Relaxed crystal structures

Zr4InN2 (Cmcm), relaxed in r2SCAN:
{"group": "Cmcm", "cell": {"a": 3.43, "b": 11.416, "c": 11.84}, "sites": [["Zr", "4a", 0, 0, 0], ["Zr", "4c", 0, 0.4101, 0.25], ["Zr", "8f", 0, 0.2562, 0.5996], ["In", "4c", 0, 0.1098, 0.25], ["N", "8f", 0, 0.3678, 0.0609]]}

Hf4InN2 (Cmcm), relaxed in r2SCAN:
{"group": "Cmcm", "cell": {"a": 3.374, "b": 11.314, "c": 11.626}, "sites": [["Hf", "4a", 0, 0, 0], ["Hf", "4c", 0, 0.4091, 0.25], ["Hf", "8f", 0, 0.2565, 0.6011], ["In", "4c", 0, 0.1077, 0.25], ["N", "8f", 0, 0.3677, 0.0604]]}

Ti4InN2 (Cmcm), relaxed in r2SCAN:
{"group": "Cmcm", "cell": {"a": 3.165, "b": 10.642, "c": 11.01}, "sites": [["Ti", "4a", 0, 0, 0], ["Ti", "4c", 0, 0.4004, 0.25], ["Ti", "8f", 0, 0.2511, 0.5967], ["In", "4c", 0, 0.1081, 0.25], ["N", "8f", 0, 0.3671, 0.0589]]}

V2N (P42/mnm), relaxed in r2SCAN:
{"group": "P4_2/mnm", "cell": {"a": 4.709, "c": 2.858}, "sites": [["V", "4f", 0.2926, 0.2926, 0], ["N", "2a", 0, 0, 0]]}

V4GaN2 (Cmcm), relaxed in r2SCAN:
{"group": "Cmcm", "cell": {"a": 2.998, "b": 10.012, "c": 10.258}, "sites": [["V", "4a", 0, 0, 0], ["V", "4c", 0, 0.3988, 0.25], ["V", "8f", 0, 0.2581, 0.604], ["Ga", "4c", 0, 0.1018, 0.25], ["N", "8f", 0, 0.3655, 0.0585]]}

Zr2N (P-31m), relaxed in r2SCAN:
{"group": "P-31m", "cell": {"a": 5.656, "c": 5.2}, "sites": [["Zr", "6k", 0.3317, 0, 0.2552], ["N", "1a", 0, 0, 0], ["N", "2d", "1/3", "2/3", 0.5]]}
